Relaxed point defects in TaNb2C3 (C2/m)

Each is one defect in a periodic cell, named by the atoms that it adds and removes. Nearby atoms may have rearranged, and its site needn't be the most stable one. Unless it was free, the lattice is the bulk crystal's, which may come from another functional.

As in place of one C atom (AsC35Nb24Ta12), relaxed in PBEsol:
72
Lattice="3.6321 0 -10.272 -4.5353 -4.7166 -10.2716 -9.0706 0 -20.5433" pbc="T T T"
Ta -8.992 -3.288 -35.819
Nb -7.238 -3.156 -33.381
C -6.335 -4.714 -32.075
C -9.076 -3.141 -32.103
C -6.344 -1.581 -32.107
Nb -8.176 -4.715 -30.815
Ta -10.885 -3.156 -30.837
C -7.27 -3.088 -29.604
Nb -6.435 -4.56 -28.379
Nb -9.062 -3.153 -28.264
Nb -6.349 -1.562 -28.265
Nb -11.779 -4.707 -28.249
C -5.446 -3.129 -26.951
C -8.158 -4.713 -26.948
C -10.885 -3.137 -26.95
C -8.165 -1.581 -26.948
C -5.43 -0.009 -26.949
Nb -9.985 -4.716 -25.66
Ta -7.265 -3.153 -25.678
Ta -4.53 -1.572 -25.667
Nb -4.456 -4.579 -25.536
C -6.361 -4.711 -24.4
C -9.06 -3.129 -24.401
C -3.597 -3.088 -24.354
C -6.348 -1.582 -24.412
C -3.614 -0.048 -24.351
Nb -8.159 -4.708 -23.092
Nb -5.449 -3.141 -23.105
Nb -8.149 -1.564 -23.124
Nb -2.713 -1.567 -23.123
Nb -5.448 -0.015 -23.1
C -4.526 -4.712 -21.832
C -7.26 -3.129 -21.816
C -1.813 -3.14 -21.802
C -4.545 -1.581 -21.799
C -7.247 -0.006 -21.815
Nb -6.352 -4.706 -20.562
Ta -9.064 -3.132 -20.556
Ta -3.64 -3.146 -20.551
Ta -6.363 -1.57 -20.527
Ta -0.905 -1.569 -20.524
Nb -9.062 -0.013 -20.548
C -8.172 -4.71 -19.274
C -5.439 -3.129 -19.274
C -8.153 -1.582 -19.264
C -2.717 -1.584 -19.274
C -5.455 -0.006 -19.274
Nb -1.893 -3.306 -18.097
Nb -4.524 -4.714 -17.989
Nb -7.249 -3.161 -17.978
Nb -4.524 -1.563 -17.971
C -6.334 -4.714 -16.679
C -3.637 -3.137 -16.676
C -6.356 -1.583 -16.68
As -0.9 -1.568 -16.708
Nb -2.731 -4.709 -15.399
Ta -5.45 -3.15 -15.395
Ta -2.889 -1.569 -15.281
C -1.809 -3.14 -14.128
C -4.581 -1.584 -14.076
C 0.919 -1.586 -14.127
Nb -0.903 -1.565 -12.859
Nb -3.627 -3.164 -12.819
Nb 1.834 0 -12.84
C -2.726 -1.582 -11.543
Ta 0.905 -1.571 -10.272
C -0.85 -1.582 -9.064
C 1.784 -0.042 -9.061
C -3.62 -3.139 -9.001
Nb -2.53 -1.56 -7.827
Ta -0.915 -1.572 -5.138
C -0.004 -0.006 -3.859
